Relaxed structures from a DFT study of Ge on Ga's site at the inversion domain boundary of the type IDB* on (10-10) in GaN (P63mc)

They can include metastable forms and reference structures, such as a clean host or a free molecule. Learned potentials proposed many of the starting structures, and made any amorphous part.

A guest at one site (Ga143GeN144, charge +1), relaxed in r2SCAN:
288
Lattice="9.551 0 0 0 10.3685 0 0 0 33.1744" pbc="T T T"
N -0.001 3.194 0.88
N 3.185 3.194 0.88
N 6.367 3.194 0.887
Ga 0 5.148 0.869
Ga 3.184 5.148 0.869
Ga 6.367 5.149 0.871
N 0 8.378 0.878
N 3.184 8.378 0.878
N 6.367 8.378 0.88
Ga -0.001 10.33 0.866
Ga 3.184 10.33 0.866
Ga 6.367 10.331 0.868
N 1.592 0.6 1.796
N 4.775 0.602 1.797
N 7.96 0.602 1.797
Ga 1.592 2.552 1.778
Ga 4.774 2.554 1.788
Ga 7.961 2.554 1.788
N 1.592 5.784 1.798
N 4.774 5.784 1.8
N 7.96 5.784 1.8
Ga 1.592 7.737 1.783
Ga 4.775 7.737 1.785
Ga 7.96 7.737 1.785
N 1.592 3.194 3.634
N 4.771 3.193 3.649
N 7.964 3.193 3.649
Ga 1.592 5.151 3.627
Ga 4.777 5.151 3.63
Ga 7.958 5.151 3.63
N 1.592 8.372 3.635
N 4.774 8.375 3.637
N 7.961 8.375 3.637
Ga 1.592 10.323 3.62
Ga 4.779 10.327 3.622
Ga 7.956 10.327 3.622
N 0.002 0.599 4.549
N 3.182 0.599 4.549
Ga 0.007 2.539 4.518
Ga 3.177 2.539 4.518
Ga 6.367 2.543 4.538
Ga 0.001 7.733 4.539
Ga 3.183 7.733 4.54
Ga 6.367 7.733 4.539
N 6.367 0.596 4.553
N 0.002 5.777 4.562
N 3.182 5.777 4.562
N 6.367 5.784 4.554
N 0.054 3.182 6.42
N 3.13 3.182 6.42
N 6.367 3.205 6.383
Ga 0.006 5.167 6.404
Ga 3.177 5.167 6.404
Ga 6.367 5.155 6.394
N 0.006 8.394 6.391
N 3.178 8.393 6.391
N 6.367 8.382 6.387
Ga 3.203 10.328 6.378
Ga 6.367 10.325 6.392
Ga 9.532 10.328 6.378
N 4.775 0.595 7.278
N 7.96 0.595 7.278
N 1.592 0.654 7.261
Ge 1.592 2.551 7.277
Ga 4.788 2.567 7.282
Ga 7.947 2.567 7.282
N 1.592 5.775 7.292
N 4.772 5.767 7.282
N 7.963 5.767 7.282
Ga 1.592 7.756 7.278
Ga 4.776 7.757 7.276
Ga 7.959 7.757 7.276
Ga 1.592 0.635 9.245
Ga 4.78 0.653 9.231
Ga 7.955 0.653 9.231
N 4.777 2.638 9.214
N 7.958 2.638 9.214
N 1.592 2.651 9.153
Ga 4.778 5.845 9.233
Ga 7.957 5.845 9.233
Ga 1.592 5.857 9.242
N 1.592 7.835 9.218
N 4.776 7.824 9.217
N 7.959 7.824 9.217
N 0.001 0.031 10.107
N 3.183 0.03 10.107
N 6.367 0.026 10.112
Ga 3.2 3.281 10.102
Ga 6.367 3.271 10.109
Ga 9.534 3.281 10.101
N 0.002 5.215 10.112
N 3.182 5.215 10.112
N 6.367 5.212 10.113
Ga 3.187 8.448 10.11
Ga 6.367 8.448 10.108
Ga 9.547 8.448 10.11
N 0.008 2.629 11.926
N 3.176 2.629 11.926
N 6.367 2.629 11.942
N 0 7.815 11.946
N 3.184 7.815 11.946
N 6.367 7.814 11.946
Ga 0 0.678 11.965
Ga 3.184 0.678 11.965
Ga 6.367 0.679 11.963
Ga 0 5.866 11.967
Ga 3.184 5.866 11.967
Ga 6.367 5.864 11.964
N 1.592 0.036 12.862
N 4.775 0.036 12.862
N 7.96 0.036 12.862
Ga 1.592 3.269 12.869
Ga 4.774 3.266 12.867
Ga 7.961 3.266 12.867
N 1.592 5.221 12.865
N 4.775 5.218 12.864
N 7.96 5.218 12.864
Ga 1.592 8.449 12.873
Ga 4.776 8.449 12.873
Ga 7.958 8.449 12.873
Ga 1.592 0.674 14.714
Ga 4.775 0.674 14.713
Ga 7.96 0.674 14.713
N 1.592 2.627 14.697
N 4.773 2.627 14.696
N 7.962 2.627 14.696
Ga 1.592 5.859 14.715
Ga 4.776 5.858 14.714
Ga 7.959 5.858 14.714
N 1.592 7.812 14.703
N 4.776 7.811 14.703
N 7.959 7.811 14.703
N 0 0.034 15.621
N 3.184 0.034 15.621
N 6.367 0.034 15.619
Ga 0 3.265 15.627
Ga 3.183 3.265 15.627
Ga 6.367 3.265 15.624
N 0 5.218 15.622
N 3.184 5.218 15.622
N 6.367 5.217 15.62
Ga 0 8.449 15.63
Ga 3.184 8.449 15.63
Ga 6.367 8.449 15.63
Ga 0 0.672 17.468
Ga 3.184 0.672 17.468
Ga 6.367 0.672 17.467
N 0 2.626 17.458
N 3.184 2.625 17.458
N 6.367 2.626 17.455
Ga 0 5.857 17.468
Ga 3.184 5.857 17.468
Ga 6.367 5.856 17.468
N 0 7.81 17.46
N 3.184 7.81 17.46
N 6.367 7.81 17.46
N 1.592 0.034 18.379
N 4.776 0.034 18.378
N 7.959 0.034 18.378
Ga 1.592 3.265 18.383
Ga 4.776 3.265 18.382
Ga 7.959 3.265 18.382
N 1.592 5.218 18.379
N 4.776 5.218 18.379
N 7.959 5.218 18.379
Ga 1.592 8.449 18.384
Ga 4.776 8.449 18.384
Ga 7.959 8.449 18.384
Ga 1.592 0.671 20.224
Ga 4.776 0.671 20.224
Ga 7.959 0.671 20.224
N 1.592 2.625 20.217
N 4.776 2.625 20.216
N 7.959 2.625 20.216
Ga 1.592 5.855 20.225
Ga 4.776 5.855 20.224
Ga 7.959 5.855 20.224
N 1.592 7.81 20.218
N 4.776 7.81 20.218
N 7.959 7.81 20.218
N 0 0.035 21.137
N 3.184 0.035 21.137
N 6.367 0.035 21.137
Ga 0 3.269 21.132
Ga 3.184 3.269 21.132
Ga 6.367 3.269 21.132
N 0 5.219 21.137
N 3.184 5.219 21.137
N 6.367 5.219 21.137
Ga 0 8.454 21.132
Ga 3.184 8.454 21.132
Ga 6.367 8.454 21.132
Ga 0 0.674 22.987
Ga 3.184 0.674 22.987
Ga 6.367 0.674 22.987
N 0 2.618 22.971
N 3.184 2.618 22.971
N 6.367 2.618 22.971
Ga 0 5.858 22.987
Ga 3.184 5.858 22.987
Ga 6.367 5.858 22.987
N 0 7.803 22.972
N 3.184 7.803 22.972
N 6.367 7.803 22.972
N 1.592 0.046 23.867
N 4.776 0.046 23.867
N 7.959 0.046 23.867
Ga 1.592 3.249 23.859
Ga 4.776 3.249 23.859
Ga 7.959 3.249 23.859
N 1.592 5.23 23.867
N 4.776 5.23 23.867
N 7.959 5.23 23.867
Ga 1.592 8.433 23.859
Ga 4.776 8.433 23.859
Ga 7.959 8.433 23.859
N 1.592 3.185 25.807
N 4.776 3.185 25.807
N 7.959 3.185 25.807
Ga 1.592 5.166 25.813
Ga 4.776 5.166 25.813
Ga 7.959 5.166 25.813
N 1.592 8.369 25.807
N 4.776 8.369 25.807
N 7.959 8.369 25.807
Ga 1.592 10.35 25.813
Ga 4.776 10.35 25.813
Ga 7.959 10.35 25.813
N 0 0.612 26.702
N 3.184 0.612 26.702
N 6.367 0.612 26.702
Ga 0 2.557 26.685
Ga 3.184 2.557 26.685
Ga 6.367 2.557 26.685
N 0 5.796 26.703
N 3.184 5.796 26.703
N 6.367 5.796 26.703
Ga 0 7.741 26.685
Ga 3.184 7.741 26.685
Ga 6.367 7.741 26.685
N 0 3.195 28.538
N 3.184 3.195 28.538
N 6.367 3.195 28.537
Ga 0 5.145 28.54
Ga 3.184 5.145 28.54
Ga 6.367 5.145 28.54
N 0 8.379 28.537
N 3.184 8.379 28.537
N 6.367 8.379 28.537
Ga 0 10.329 28.539
Ga 3.184 10.329 28.539
Ga 6.367 10.329 28.539
Ga 1.592 2.558 29.448
Ga 4.776 2.558 29.448
Ga 7.959 2.558 29.448
Ga 1.592 7.742 29.447
Ga 4.776 7.742 29.447
Ga 7.959 7.742 29.447
N 1.592 0.604 29.456
N 4.776 0.604 29.456
N 7.959 0.604 29.456
N 1.592 5.788 29.457
N 4.776 5.788 29.457
N 7.959 5.788 29.457
N 1.592 3.195 31.296
N 4.777 3.195 31.297
N 7.958 3.195 31.297
Ga 1.592 5.148 31.288
Ga 4.776 5.148 31.289
Ga 7.959 5.148 31.289
N 1.592 8.379 31.295
N 4.776 8.379 31.295
N 7.959 8.379 31.295
Ga 1.592 10.332 31.288
Ga 4.776 10.332 31.288
Ga 7.959 10.332 31.288
N 0 0.603 32.213
N 3.184 0.603 32.213
N 6.367 0.603 32.215
Ga -0.001 2.556 32.204
Ga 3.184 2.556 32.204
Ga 6.367 2.556 32.208
N 0 5.787 32.215
N 3.184 5.787 32.215
N 6.367 5.787 32.217
Ga 0 7.74 32.203
Ga 3.184 7.74 32.203
Ga 6.367 7.74 32.205

A guest at one site (Ga143GeN144, charge +1), relaxed in r2SCAN:
288
Lattice="9.551 0 0 0 10.3685 0 0 0 33.1744" pbc="T T T"
N 0 3.196 0.878
N 3.183 3.195 0.88
N 6.369 3.195 0.88
Ga 0 5.149 0.867
Ga 3.184 5.149 0.868
Ga 6.367 5.149 0.868
N 0 8.379 0.879
N 3.183 8.381 0.879
N 6.368 8.381 0.879
Ga 0 10.331 0.869
Ga 3.183 10.334 0.871
Ga 6.368 10.334 0.871
N 1.585 0.604 1.81
N 4.776 0.604 1.798
N 7.966 0.604 1.81
Ga 1.59 2.559 1.785
Ga 4.776 2.557 1.785
Ga 7.961 2.559 1.785
N 1.591 5.786 1.798
N 4.776 5.787 1.795
N 7.96 5.786 1.798
Ga 1.593 7.737 1.781
Ga 4.776 7.739 1.784
Ga 7.958 7.737 1.781
N 1.587 3.191 3.638
N 4.776 3.195 3.635
N 7.964 3.191 3.638
Ga 4.776 5.15 3.625
Ga 1.593 5.152 3.628
Ga 7.958 5.152 3.628
N 1.593 8.38 3.636
N 4.776 8.38 3.635
N 7.958 8.38 3.636
Ga 1.611 10.325 3.626
Ga 4.776 10.333 3.624
Ga 7.941 10.325 3.626
Ga 0 2.574 4.548
Ga 3.186 2.557 4.539
Ga 6.365 2.557 4.539
Ga 0 7.736 4.519
Ga 3.188 7.73 4.538
Ga 6.364 7.73 4.538
N 0 0.583 4.615
N 3.184 0.605 4.554
N 6.367 0.605 4.554
N 0 5.796 4.556
N 3.183 5.783 4.551
N 6.368 5.783 4.551
N 0 3.212 6.388
N 3.18 3.201 6.388
N 6.371 3.201 6.388
Ga 0 5.161 6.396
Ga 3.184 5.153 6.395
Ga 6.367 5.153 6.395
N 3.184 8.392 6.383
N 6.367 8.392 6.383
N 0 8.452 6.388
Ge 0 10.335 6.395
Ga 3.196 10.329 6.383
Ga 6.355 10.329 6.383
N 1.54 0.576 7.248
N 8.011 0.576 7.248
N 4.776 0.598 7.278
Ga 1.589 2.602 7.278
Ga 4.776 2.584 7.279
Ga 7.962 2.602 7.278
N 1.588 5.791 7.274
N 4.776 5.776 7.278
N 7.963 5.791 7.274
Ga 1.609 7.762 7.285
Ga 4.776 7.755 7.278
Ga 7.942 7.762 7.285
Ga 1.584 0.658 9.245
Ga 4.776 0.661 9.233
Ga 7.967 0.658 9.245
N 1.594 2.626 9.207
N 4.776 2.639 9.216
N 7.957 2.626 9.207
Ga 1.591 5.844 9.233
Ga 4.776 5.839 9.231
Ga 7.96 5.844 9.233
N 1.59 7.827 9.217
N 4.776 7.821 9.216
N 7.961 7.827 9.217
N 0 0.022 10.112
N 3.18 0.025 10.098
N 6.372 0.025 10.098
Ga 0 3.263 10.105
Ga 3.186 3.266 10.107
Ga 6.365 3.266 10.107
N 0 5.205 10.107
N 3.181 5.209 10.108
N 6.37 5.209 10.108
Ga 0 8.444 10.114
Ga 3.186 8.447 10.108
Ga 6.365 8.447 10.108
N 0 2.625 11.939
N 3.182 2.625 11.941
N 6.369 2.625 11.941
N 0 7.807 11.946
N 3.183 7.81 11.943
N 6.368 7.81 11.943
Ga 0 0.676 11.97
Ga 3.183 0.676 11.96
Ga 6.369 0.676 11.96
Ga 0 5.857 11.963
Ga 3.183 5.859 11.961
Ga 6.368 5.859 11.961
N 1.593 0.03 12.862
N 4.776 0.031 12.856
N 7.958 0.03 12.862
Ga 1.592 3.262 12.87
Ga 4.776 3.261 12.869
Ga 7.959 3.262 12.87
N 1.592 5.215 12.863
N 4.776 5.215 12.861
N 7.959 5.215 12.863
Ga 1.593 8.444 12.872
Ga 4.776 8.444 12.87
Ga 7.959 8.444 12.872
Ga 1.592 0.67 14.713
Ga 4.776 0.67 14.709
Ga 7.959 0.67 14.713
N 1.592 2.623 14.7
N 4.776 2.623 14.699
N 7.96 2.623 14.7
Ga 1.592 5.854 14.713
Ga 4.776 5.854 14.711
Ga 7.959 5.854 14.713
N 1.592 7.807 14.702
N 4.776 7.807 14.701
N 7.959 7.807 14.702
N 0 0.03 15.62
N 3.185 0.03 15.619
N 6.367 0.03 15.619
Ga 0 3.261 15.628
Ga 3.184 3.261 15.627
Ga 6.367 3.261 15.627
N 0 5.215 15.621
N 3.184 5.215 15.62
N 6.367 5.214 15.62
Ga 0 8.445 15.628
Ga 3.184 8.445 15.628
Ga 6.367 8.445 15.628
Ga 0 0.669 17.466
Ga 3.184 0.669 17.466
Ga 6.367 0.669 17.466
N 0 2.623 17.459
N 3.184 2.623 17.458
N 6.367 2.623 17.458
Ga 0 5.854 17.467
Ga 3.184 5.854 17.466
Ga 6.367 5.854 17.466
N 0 7.807 17.46
N 3.184 7.807 17.459
N 6.367 7.807 17.459
N 1.592 0.031 18.378
N 4.776 0.031 18.378
N 7.959 0.031 18.378
Ga 1.592 3.262 18.382
Ga 4.776 3.262 18.382
Ga 7.959 3.262 18.382
N 1.592 5.215 18.379
N 4.776 5.215 18.379
N 7.959 5.215 18.379
Ga 1.592 8.447 18.382
Ga 4.776 8.447 18.382
Ga 7.959 8.447 18.382
Ga 1.592 0.67 20.223
Ga 4.776 0.67 20.223
Ga 7.959 0.669 20.223
N 1.592 2.624 20.217
N 4.776 2.624 20.217
N 7.959 2.624 20.217
Ga 1.592 5.854 20.223
Ga 4.776 5.854 20.223
Ga 7.959 5.854 20.223
N 1.592 7.808 20.218
N 4.776 7.808 20.218
N 7.959 7.808 20.218
N 0 0.034 21.137
N 3.184 0.034 21.137
N 6.367 0.034 21.137
Ga 0 3.268 21.131
Ga 3.184 3.268 21.131
Ga 6.367 3.268 21.131
N 0 5.218 21.137
N 3.184 5.218 21.137
N 6.367 5.218 21.137
Ga 0 8.452 21.131
Ga 3.184 8.452 21.131
Ga 6.367 8.452 21.131
Ga 0 0.673 22.986
Ga 3.184 0.673 22.986
Ga 6.367 0.673 22.986
N 0 2.618 22.971
N 3.184 2.618 22.971
N 6.367 2.618 22.971
Ga 0 5.858 22.986
Ga 3.184 5.858 22.986
Ga 6.367 5.858 22.986
N 0 7.802 22.972
N 3.184 7.802 22.972
N 6.367 7.802 22.972
N 1.592 0.046 23.867
N 4.776 0.046 23.867
N 7.959 0.046 23.867
Ga 1.592 3.249 23.858
Ga 4.776 3.249 23.858
Ga 7.959 3.249 23.858
N 1.592 5.23 23.867
N 4.776 5.23 23.867
N 7.959 5.23 23.867
Ga 1.592 8.433 23.858
Ga 4.776 8.433 23.858
Ga 7.959 8.433 23.858
N 1.592 3.185 25.807
N 4.776 3.185 25.807
N 7.959 3.185 25.807
Ga 1.592 5.166 25.812
Ga 4.776 5.166 25.812
Ga 7.959 5.166 25.812
N 1.592 8.37 25.807
N 4.776 8.37 25.807
N 7.959 8.37 25.807
Ga 1.592 10.351 25.812
Ga 4.776 10.351 25.812
Ga 7.959 10.351 25.812
N 0 0.613 26.703
N 3.184 0.613 26.703
N 6.367 0.613 26.703
Ga 0 2.557 26.684
Ga 3.184 2.557 26.684
Ga 6.367 2.557 26.684
N 0 5.797 26.702
N 3.184 5.797 26.702
N 6.367 5.797 26.702
Ga 0 7.742 26.684
Ga 3.184 7.742 26.684
Ga 6.367 7.742 26.684
N 0 3.196 28.537
N 3.184 3.196 28.537
N 6.367 3.196 28.537
Ga 0 5.146 28.538
Ga 3.184 5.146 28.538
Ga 6.367 5.146 28.538
N 0 8.38 28.537
N 3.184 8.38 28.537
N 6.367 8.38 28.537
Ga 0 10.33 28.539
Ga 3.184 10.33 28.54
Ga 6.367 10.33 28.54
Ga 1.592 2.559 29.446
Ga 4.776 2.56 29.447
Ga 7.959 2.559 29.446
Ga 1.592 7.744 29.446
Ga 4.776 7.744 29.447
Ga 7.959 7.744 29.446
N 1.592 0.605 29.458
N 4.776 0.605 29.459
N 7.959 0.605 29.458
N 1.592 5.789 29.456
N 4.776 5.789 29.457
N 7.959 5.789 29.456
N 1.592 3.197 31.295
N 4.776 3.196 31.297
N 7.959 3.197 31.295
Ga 1.592 5.15 31.287
Ga 4.776 5.15 31.288
Ga 7.959 5.15 31.287
N 1.592 8.381 31.295
N 4.776 8.382 31.296
N 7.959 8.381 31.295
Ga 1.592 10.334 31.288
Ga 4.776 10.334 31.291
Ga 7.96 10.334 31.288
N 0 0.604 32.218
N 3.182 0.605 32.219
N 6.369 0.605 32.219
Ga 0 2.558 32.203
Ga 3.183 2.559 32.204
Ga 6.368 2.558 32.204
N 0 5.789 32.214
N 3.183 5.789 32.214
N 6.368 5.789 32.214
Ga 0 7.741 32.202
Ga 3.184 7.742 32.203
Ga 6.368 7.742 32.203

A guest at one site (Ga143GeN144, charge +1), relaxed in r2SCAN:
288
Lattice="9.551 0 0 0 10.3685 0 0 0 33.1744" pbc="T T T"
N -0.001 3.192 0.877
N 3.178 3.191 0.892
N 6.372 3.191 0.892
Ga -0.001 5.148 0.866
Ga 3.185 5.148 0.869
Ga 6.365 5.147 0.869
N -0.001 8.371 0.876
N 3.182 8.373 0.878
N 6.368 8.373 0.878
Ga -0.001 10.321 0.862
Ga 3.186 10.324 0.865
Ga 6.364 10.324 0.865
N 1.589 0.597 1.795
N 4.775 0.595 1.796
N 7.961 0.597 1.794
Ga 1.585 2.541 1.767
Ga 4.775 2.545 1.787
Ga 7.965 2.541 1.767
N 1.59 5.777 1.801
N 4.775 5.782 1.795
N 7.96 5.777 1.801
Ga 1.591 7.737 1.786
Ga 4.775 7.735 1.786
Ga 7.959 7.737 1.786
N 4.775 3.191 3.632
Ga 1.588 5.168 3.633
Ga 4.775 5.151 3.628
Ga 7.962 5.168 3.633
N 1.587 8.385 3.635
N 4.775 8.371 3.633
N 7.963 8.385 3.635
Ga 1.61 10.33 3.62
Ga 4.775 10.323 3.628
Ga 7.94 10.33 3.62
N 1.539 3.171 3.662
N 8.011 3.171 3.662
N -0.001 0.663 4.549
Ge -0.001 2.548 4.542
N 3.179 5.776 4.549
N 6.37 5.776 4.549
Ga -0.001 7.741 4.544
Ga 3.183 7.733 4.545
Ga 6.366 7.733 4.545
N 3.183 0.598 4.551
N 6.366 0.598 4.551
Ga 3.197 2.539 4.557
Ga 6.352 2.539 4.557
N -0.001 5.788 4.551
N -0.001 3.18 6.315
N 3.184 3.204 6.379
N 6.366 3.204 6.379
Ga -0.001 5.166 6.397
Ga 3.185 5.151 6.404
Ga 6.365 5.151 6.404
N -0.001 8.395 6.378
N 3.182 8.381 6.382
N 6.368 8.381 6.382
Ga -0.001 10.331 6.425
Ga 3.187 10.323 6.404
Ga 6.363 10.323 6.404
N 1.593 0.594 7.275
N 4.775 0.592 7.277
N 7.957 0.594 7.275
Ga 1.609 2.566 7.275
Ga 4.775 2.573 7.281
Ga 7.941 2.566 7.275
N 1.587 5.767 7.279
N 4.775 5.775 7.279
N 7.963 5.766 7.279
Ga 1.592 7.757 7.278
Ga 4.775 7.757 7.279
Ga 7.958 7.757 7.278
Ga 1.591 0.661 9.236
Ga 4.775 0.659 9.235
Ga 7.959 0.661 9.237
N 1.586 2.647 9.203
N 4.775 2.642 9.214
N 7.964 2.647 9.203
Ga 1.59 5.846 9.238
Ga 4.775 5.846 9.236
Ga 7.96 5.845 9.238
N 1.591 7.825 9.213
N 4.775 7.827 9.215
N 7.959 7.825 9.213
N -0.001 0.03 10.109
N 3.182 0.03 10.109
N 6.368 0.03 10.109
Ga -0.001 3.273 10.108
Ga 3.183 3.272 10.104
Ga 6.367 3.271 10.104
N -0.001 5.215 10.113
N 3.182 5.214 10.11
N 6.367 5.214 10.11
Ga -0.001 8.452 10.106
Ga 3.183 8.453 10.106
Ga 6.367 8.453 10.106
N -0.001 2.63 11.941
N 3.181 2.63 11.939
N 6.369 2.63 11.939
N -0.001 7.815 11.944
N 3.183 7.815 11.943
N 6.367 7.815 11.943
Ga -0.001 0.68 11.963
Ga 3.183 0.68 11.962
Ga 6.367 0.68 11.962
Ga -0.001 5.866 11.965
Ga 3.183 5.865 11.963
Ga 6.367 5.865 11.963
N 1.591 0.037 12.864
N 4.775 0.037 12.863
N 7.959 0.037 12.864
Ga 1.591 3.267 12.869
Ga 4.775 3.266 12.866
Ga 7.959 3.267 12.869
N 1.591 5.221 12.865
N 4.775 5.22 12.863
N 7.959 5.221 12.865
Ga 1.592 8.451 12.87
Ga 4.775 8.451 12.869
Ga 7.958 8.451 12.87
Ga 1.591 0.675 14.711
Ga 4.775 0.675 14.711
Ga 7.959 0.675 14.711
N 1.591 2.628 14.701
N 4.775 2.628 14.699
N 7.959 2.628 14.701
Ga 1.591 5.86 14.712
Ga 4.775 5.859 14.711
Ga 7.959 5.86 14.712
N 1.591 7.812 14.702
N 4.775 7.812 14.701
N 7.959 7.812 14.702
N 0 0.035 15.622
N 3.183 0.035 15.621
N 6.367 0.035 15.621
Ga 0 3.266 15.626
Ga 3.183 3.266 15.626
Ga 6.367 3.266 15.626
N 0 5.22 15.622
N 3.183 5.219 15.622
N 6.367 5.219 15.622
Ga 0 8.451 15.627
Ga 3.183 8.45 15.627
Ga 6.367 8.45 15.627
Ga 0 0.674 17.466
Ga 3.183 0.674 17.465
Ga 6.367 0.674 17.465
N 0 2.627 17.46
N 3.183 2.627 17.459
N 6.367 2.627 17.459
Ga 0 5.858 17.466
Ga 3.183 5.858 17.466
Ga 6.367 5.858 17.466
N 0 7.811 17.46
N 3.183 7.811 17.46
N 6.367 7.811 17.46
N 1.591 0.035 18.38
N 4.775 0.035 18.38
N 7.959 0.035 18.38
Ga 1.592 3.267 18.381
Ga 4.775 3.267 18.381
Ga 7.959 3.267 18.381
N 1.591 5.219 18.38
N 4.775 5.219 18.38
N 7.959 5.219 18.38
Ga 1.591 8.451 18.381
Ga 4.775 8.451 18.381
Ga 7.959 8.451 18.381
Ga 1.591 0.673 20.222
Ga 4.775 0.673 20.222
Ga 7.959 0.673 20.222
N 1.591 2.627 20.218
N 4.775 2.627 20.218
N 7.959 2.627 20.218
Ga 1.591 5.857 20.222
Ga 4.775 5.857 20.222
Ga 7.959 5.857 20.222
N 1.591 7.812 20.218
N 4.775 7.812 20.218
N 7.959 7.812 20.218
N 0 0.037 21.138
N 3.183 0.037 21.138
N 6.367 0.037 21.138
Ga 0 3.271 21.13
Ga 3.183 3.271 21.13
Ga 6.367 3.271 21.13
N 0 5.221 21.138
N 3.183 5.221 21.138
N 6.367 5.221 21.138
Ga 0 8.455 21.13
Ga 3.183 8.455 21.13
Ga 6.367 8.455 21.13
Ga 0 0.676 22.984
Ga 3.183 0.676 22.984
Ga 6.367 0.676 22.984
N 0 2.62 22.973
N 3.183 2.62 22.972
N 6.367 2.62 22.972
Ga 0 5.86 22.985
Ga 3.183 5.86 22.985
Ga 6.367 5.86 22.985
N 0 7.804 22.972
N 3.183 7.804 22.972
N 6.367 7.804 22.972
N 1.591 0.048 23.868
N 4.775 0.048 23.868
N 7.959 0.048 23.868
Ga 1.592 3.251 23.857
Ga 4.775 3.251 23.857
Ga 7.959 3.251 23.857
N 1.591 5.232 23.868
N 4.775 5.232 23.868
N 7.959 5.232 23.868
Ga 1.591 8.435 23.856
Ga 4.775 8.435 23.856
Ga 7.959 8.435 23.856
N 1.592 3.186 25.808
N 4.775 3.186 25.808
N 7.959 3.186 25.808
Ga 1.592 5.167 25.811
Ga 4.775 5.167 25.811
Ga 7.959 5.167 25.811
N 1.592 8.37 25.807
N 4.775 8.37 25.807
N 7.959 8.37 25.807
Ga 1.592 10.351 25.81
Ga 4.775 10.351 25.81
Ga 7.959 10.351 25.81
N 0 0.613 26.703
N 3.183 0.613 26.703
N 6.367 0.613 26.704
Ga 0 2.557 26.683
Ga 3.184 2.557 26.683
Ga 6.367 2.557 26.683
N 0 5.797 26.703
N 3.183 5.797 26.704
N 6.367 5.797 26.704
Ga 0 7.741 26.682
Ga 3.183 7.741 26.682
Ga 6.367 7.741 26.682
N 0 3.194 28.539
N 3.184 3.194 28.54
N 6.366 3.194 28.54
Ga 0 5.144 28.537
Ga 3.184 5.144 28.537
Ga 6.367 5.144 28.537
N 0 8.378 28.537
N 3.184 8.378 28.537
N 6.367 8.378 28.537
Ga 0 10.328 28.536
Ga 3.184 10.328 28.537
Ga 6.367 10.328 28.537
Ga 1.592 2.556 29.445
Ga 4.775 2.557 29.449
Ga 7.958 2.556 29.445
Ga 1.592 7.741 29.444
Ga 4.775 7.741 29.445
Ga 7.959 7.741 29.444
N 1.591 0.603 29.457
N 4.775 0.603 29.458
N 7.959 0.603 29.457
N 1.591 5.787 29.457
N 4.775 5.786 29.458
N 7.959 5.787 29.457
N 1.592 3.193 31.297
N 4.775 3.193 31.304
N 7.958 3.193 31.297
Ga 1.592 5.146 31.286
Ga 4.775 5.147 31.288
Ga 7.958 5.146 31.286
N 1.592 8.377 31.295
N 4.775 8.377 31.296
N 7.958 8.377 31.295
Ga 1.592 10.329 31.285
Ga 4.775 10.33 31.286
Ga 7.958 10.329 31.285
N 0 0.599 32.214
N 3.183 0.601 32.215
N 6.367 0.601 32.215
Ga -0.001 2.552 32.196
Ga 3.182 2.553 32.206
Ga 6.368 2.553 32.206
N 0 5.784 32.214
N 3.182 5.783 32.216
N 6.368 5.783 32.216
Ga 0 7.737 32.199
Ga 3.183 7.737 32.202
Ga 6.367 7.737 32.202
